Relaxed structures from a DFT study of cyclo[CCHCHCHCHCH] adsorbed on Ni(111)

They can include metastable forms and reference structures, such as a clean host or a free molecule. Learned potentials proposed many of the starting structures, and made any amorphous part.

A slab (C6H5Ni64, net moment 38.2 μB), relaxed in rev-vdW-DF2 with the first 32 atoms held:
75
Lattice="9.8909 0 0 -4.9455 8.5658 0 0 0 22.5" pbc="T T F"
Ni 0 0 6
Ni 2.473 0 6
Ni 4.946 0 6
Ni 7.418 0 6
Ni -1.236 2.141 6
Ni 1.236 2.141 6
Ni 3.709 2.141 6
Ni 6.182 2.141 6
Ni -2.473 4.283 6
Ni 0 4.283 6
Ni 2.473 4.283 6
Ni 4.946 4.283 6
Ni -3.709 6.424 6
Ni -1.236 6.424 6
Ni 1.236 6.424 6
Ni 3.709 6.424 6
Ni 0 1.428 8.019
Ni 2.473 1.428 8.019
Ni 4.946 1.428 8.019
Ni 7.418 1.428 8.019
Ni -1.236 3.569 8.019
Ni 1.236 3.569 8.019
Ni 3.709 3.569 8.019
Ni 6.182 3.569 8.019
Ni -2.473 5.71 8.019
Ni 0 5.71 8.019
Ni 2.473 5.71 8.019
Ni 4.946 5.71 8.019
Ni -3.709 7.852 8.019
Ni -1.236 7.852 8.019
Ni 1.236 7.852 8.019
Ni 3.709 7.852 8.019
Ni 1.229 0.698 10.047
Ni 3.722 0.718 10.031
Ni 0.003 2.846 10.024
Ni 2.484 2.842 10.017
Ni 7.422 2.846 10.029
Ni -1.24 4.994 10.023
Ni 1.243 4.992 10.014
Ni 3.725 4.98 10.018
Ni 6.172 4.993 10.05
Ni -2.479 7.136 10.019
Ni 0.001 7.144 10.017
Ni 2.476 7.144 10.014
Ni 4.943 7.148 10.027
Ni 6.213 0.708 10.07
Ni 8.668 0.691 10.079
Ni 4.961 2.872 10.076
Ni 2.518 0.016 12.014
Ni 3.727 2.144 12.041
Ni -1.236 2.157 12.023
Ni 1.252 2.157 12.011
Ni 2.44 4.232 11.989
Ni -2.454 4.264 12.015
Ni -0.008 4.275 12.022
Ni -3.674 6.439 12.027
Ni -1.224 6.418 12.005
Ni 1.19 6.41 11.986
Ni 3.654 6.378 11.96
Ni 0.011 8.564 12.03
Ni 6.191 2.143 12.053
Ni 0.051 0.051 12.197
Ni 2.495 8.517 12.173
Ni 4.938 4.294 12.268
C 4.695 5.687 13.595
C 3.367 6.22 13.913
C 5.831 6.534 13.965
C 3.157 7.642 14.106
C -4.268 7.956 14.141
H 2.56 5.536 14.202
C 4.305 8.516 14.158
H -3.169 6.083 14.415
H 9.112 0.963 14.543
H -3.441 8.555 14.535
H 2.223 7.976 14.573

A slab (C6H5Ni64, net moment 38.2 μB), relaxed in rev-vdW-DF2 with the first 32 atoms held:
75
Lattice="9.8909 0 0 -4.9455 8.5658 0 0 0 22.5" pbc="T T F"
Ni 0 0 6
Ni 2.473 0 6
Ni 4.946 0 6
Ni 7.418 0 6
Ni -1.236 2.141 6
Ni 1.236 2.141 6
Ni 3.709 2.141 6
Ni 6.182 2.141 6
Ni -2.473 4.283 6
Ni 0 4.283 6
Ni 2.473 4.283 6
Ni 4.946 4.283 6
Ni -3.709 6.424 6
Ni -1.236 6.424 6
Ni 1.236 6.424 6
Ni 3.709 6.424 6
Ni 0 1.428 8.019
Ni 2.473 1.428 8.019
Ni 4.946 1.428 8.019
Ni 7.418 1.428 8.019
Ni -1.236 3.569 8.019
Ni 1.236 3.569 8.019
Ni 3.709 3.569 8.019
Ni 6.182 3.569 8.019
Ni -2.473 5.71 8.019
Ni 0 5.71 8.019
Ni 2.473 5.71 8.019
Ni 4.946 5.71 8.019
Ni -3.709 7.852 8.019
Ni -1.236 7.852 8.019
Ni 1.236 7.852 8.019
Ni 3.709 7.852 8.019
Ni 1.243 0.711 10.014
Ni 3.726 0.711 10.017
Ni 6.184 0.701 10.031
Ni 8.649 0.71 10.017
Ni 0 2.861 10.023
Ni 2.482 2.858 10.024
Ni 4.954 2.87 10.047
Ni 7.417 2.862 10.019
Ni 1.245 4.998 10.029
Ni 6.171 4.995 10.027
Ni -2.451 7.133 10.017
Ni 4.941 7.133 10.013
Ni -1.239 5.008 10.051
Ni 3.734 4.997 10.079
Ni -0.008 7.117 10.076
Ni 2.493 7.115 10.071
Ni -0.012 0.048 11.986
Ni 2.5 0.055 11.988
Ni -1.226 2.135 12.005
Ni 3.702 2.121 12.011
Ni 6.189 2.095 12.013
Ni 1.238 2.153 12.022
Ni 7.42 4.246 12.029
Ni 0.023 4.278 12.016
Ni 2.458 4.276 12.023
Ni -3.698 6.496 11.957
Ni 0.005 8.55 12.042
Ni 2.478 8.558 12.03
Ni 1.238 6.416 12.053
Ni 4.925 4.214 12.197
Ni 3.761 6.431 12.175
Ni -1.254 6.428 12.272
C -2.59 5.947 13.595
C -3.717 6.832 13.91
C 7.133 4.541 13.966
C 5.798 4.011 14.142
C 4.838 6.304 14.106
C 4.654 4.873 14.157
H -3.528 7.873 14.197
H -1.922 3.994 14.416
H 5.691 2.997 14.538
H 3.707 4.487 14.541
H 4.084 6.945 14.578

A slab (C6H5Ni64, net moment 38.4 μB), relaxed in rev-vdW-DF2 with the first 32 atoms held:
75
Lattice="9.8909 0 0 -4.9455 8.5658 0 0 0 22.5" pbc="T T F"
Ni 0 0 6
Ni 2.473 0 6
Ni 4.946 0 6
Ni 7.418 0 6
Ni -1.236 2.141 6
Ni 1.236 2.141 6
Ni 3.709 2.141 6
Ni 6.182 2.141 6
Ni -2.473 4.283 6
Ni 0 4.283 6
Ni 2.473 4.283 6
Ni 4.946 4.283 6
Ni -3.709 6.424 6
Ni -1.236 6.424 6
Ni 1.236 6.424 6
Ni 3.709 6.424 6
Ni 0 1.428 8.019
Ni 2.473 1.428 8.019
Ni 4.946 1.428 8.019
Ni 7.418 1.428 8.019
Ni -1.236 3.569 8.019
Ni 1.236 3.569 8.019
Ni 3.709 3.569 8.019
Ni 6.182 3.569 8.019
Ni -2.473 5.71 8.019
Ni 0 5.71 8.019
Ni 2.473 5.71 8.019
Ni 4.946 5.71 8.019
Ni -3.709 7.852 8.019
Ni -1.236 7.852 8.019
Ni 1.236 7.852 8.019
Ni 3.709 7.852 8.019
Ni 1.253 0.715 10.033
Ni 6.18 0.697 10.05
Ni 8.658 0.701 10.019
Ni 0.014 2.845 10.017
Ni 7.421 2.842 10.023
Ni 4.947 2.853 10.029
Ni -1.229 4.996 10.015
Ni 1.252 4.989 10.015
Ni 6.184 4.994 10.024
Ni -2.471 7.147 10.017
Ni 2.489 7.124 10.026
Ni 4.938 7.13 10.045
Ni 0.002 7.151 10.018
Ni 3.738 0.71 10.078
Ni 2.491 2.878 10.07
Ni 3.706 5.011 10.079
Ni 0.049 0.019 12.015
Ni 2.493 0.006 12.042
Ni 7.458 0.011 12.025
Ni -1.223 2.144 12.005
Ni 1.251 2.146 12.032
Ni 6.183 2.154 12.014
Ni -0.023 4.243 11.988
Ni 4.972 4.264 12.023
Ni 7.42 4.267 12.022
Ni -3.673 6.417 12.01
Ni -1.286 6.412 11.987
Ni 1.183 6.39 11.96
Ni 3.724 2.14 12.053
Ni 2.457 4.32 12.182
Ni 3.797 6.432 12.191
Ni 0.013 8.538 12.27
C 1.113 7.635 13.593
C 0.939 6.215 13.918
C 2.403 8.22 13.966
C 2.082 5.345 14.115
C 3.547 7.352 14.137
H -0.048 5.84 14.212
C 3.402 5.928 14.161
H 7.386 0.655 14.41
H 4.224 5.32 14.546
H 4.476 7.788 14.52
H 1.924 4.371 14.594

A slab (C6H5Ni64, net moment 37.3 μB), relaxed in rev-vdW-DF2 with the first 32 atoms held:
75
Lattice="9.8909 0 0 -4.9455 8.5658 0 0 0 22.5" pbc="T T F"
Ni 0 0 6
Ni 2.473 0 6
Ni 4.946 0 6
Ni 7.418 0 6
Ni -1.236 2.141 6
Ni 1.236 2.141 6
Ni 3.709 2.141 6
Ni 6.182 2.141 6
Ni -2.473 4.283 6
Ni 0 4.283 6
Ni 2.473 4.283 6
Ni 4.946 4.283 6
Ni -3.709 6.424 6
Ni -1.236 6.424 6
Ni 1.236 6.424 6
Ni 3.709 6.424 6
Ni 0 1.428 8.019
Ni 2.473 1.428 8.019
Ni 4.946 1.428 8.019
Ni 7.418 1.428 8.019
Ni -1.236 3.569 8.019
Ni 1.236 3.569 8.019
Ni 3.709 3.569 8.019
Ni 6.182 3.569 8.019
Ni -2.473 5.71 8.019
Ni 0 5.71 8.019
Ni 2.473 5.71 8.019
Ni 4.946 5.71 8.019
Ni -3.709 7.852 8.019
Ni -1.236 7.852 8.019
Ni 1.236 7.852 8.019
Ni 3.709 7.852 8.019
Ni 1.235 0.722 10.045
Ni 3.713 0.705 10.026
Ni 6.187 0.711 10.032
Ni -0.005 2.832 10.005
Ni 2.462 2.846 10.041
Ni 4.95 2.853 10.028
Ni -1.239 4.987 10.006
Ni 1.271 5.016 9.984
Ni 3.719 4.991 10.038
Ni -2.464 7.133 10.027
Ni 4.945 7.136 10.021
Ni 8.65 0.723 10.055
Ni 7.436 2.86 10.069
Ni 6.206 4.984 10.051
Ni 0.007 7.124 10.057
Ni 2.464 7.135 10.069
Ni 0.087 4.299 11.864
Ni 2.473 0.003 12.019
Ni 4.943 0.014 12.035
Ni 3.725 2.121 12.017
Ni 6.173 2.134 12.023
Ni 2.544 4.269 12.039
Ni 4.969 4.276 12.026
Ni 3.717 6.429 12.033
Ni 6.162 6.434 12.01
Ni 4.944 8.543 12.021
Ni 2.468 8.562 12.045
Ni 1.215 2.116 12.133
Ni -1.27 6.428 12.054
Ni 8.652 2.131 12.162
Ni -2.454 4.281 12.177
Ni 1.22 6.46 12.226
C 0.33 5.326 13.52
C 1.084 4.084 13.706
C -1.087 5.314 13.872
C 0.426 2.818 13.993
H 2.163 4.168 13.977
C -1.024 2.797 14.091
C -1.768 4.053 14.098
H -1.552 6.221 14.29
H 0.986 2.027 14.509
H 8.414 1.956 14.626
H 7.18 4.066 14.657

A slab (C6H5Ni64, net moment 37.6 μB), relaxed in rev-vdW-DF2 with the first 32 atoms held:
75
Lattice="9.8909 0 0 -4.9455 8.5658 0 0 0 22.5" pbc="T T F"
Ni 0 0 6
Ni 2.473 0 6
Ni 4.946 0 6
Ni 7.418 0 6
Ni -1.236 2.141 6
Ni 1.236 2.141 6
Ni 3.709 2.141 6
Ni 6.182 2.141 6
Ni -2.473 4.283 6
Ni 0 4.283 6
Ni 2.473 4.283 6
Ni 4.946 4.283 6
Ni -3.709 6.424 6
Ni -1.236 6.424 6
Ni 1.236 6.424 6
Ni 3.709 6.424 6
Ni 0 1.428 8.019
Ni 2.473 1.428 8.019
Ni 4.946 1.428 8.019
Ni 7.418 1.428 8.019
Ni -1.236 3.569 8.019
Ni 1.236 3.569 8.019
Ni 3.709 3.569 8.019
Ni 6.182 3.569 8.019
Ni -2.473 5.71 8.019
Ni 0 5.71 8.019
Ni 2.473 5.71 8.019
Ni 4.946 5.71 8.019
Ni -3.709 7.852 8.019
Ni -1.236 7.852 8.019
Ni 1.236 7.852 8.019
Ni 3.709 7.852 8.019
Ni 1.218 0.71 10.004
Ni 3.75 0.723 9.985
Ni 0.011 2.84 10.045
Ni 2.466 2.837 10.043
Ni 7.421 2.846 10.021
Ni 4.951 2.856 10.04
Ni -1.231 4.997 10.027
Ni 1.238 4.992 10.026
Ni 3.716 4.991 10.028
Ni -2.475 7.132 10.007
Ni 2.48 7.133 10.031
Ni 6.181 0.696 10.067
Ni 8.666 0.695 10.055
Ni 6.189 5.015 10.051
Ni -0.001 7.139 10.055
Ni 4.965 7.14 10.07
Ni 2.537 0.055 11.865
Ni 6.197 2.132 12.032
Ni 8.64 2.139 12.02
Ni 3.741 2.192 12.043
Ni 7.426 4.25 12.012
Ni 0.011 4.268 12.019
Ni 2.473 4.289 12.019
Ni 4.959 4.292 12.027
Ni 1.26 6.399 12.033
Ni 3.707 6.406 12.024
Ni 2.475 8.55 12.044
Ni 1.208 2.119 12.13
Ni -1.238 6.381 12.055
Ni -3.69 6.426 12.18
Ni 0.033 8.516 12.221
Ni 4.941 8.553 12.161
C -1.391 8.291 13.516
C 2.857 0.999 13.709
C -2.105 7.071 13.879
C 1.429 1.059 13.987
H 3.466 1.892 13.984
C -3.538 7.109 14.106
C -4.256 8.379 14.087
H -1.551 6.218 14.298
H 1.019 1.942 14.495
H 4.676 8.406 14.617
H 5.895 6.289 14.669
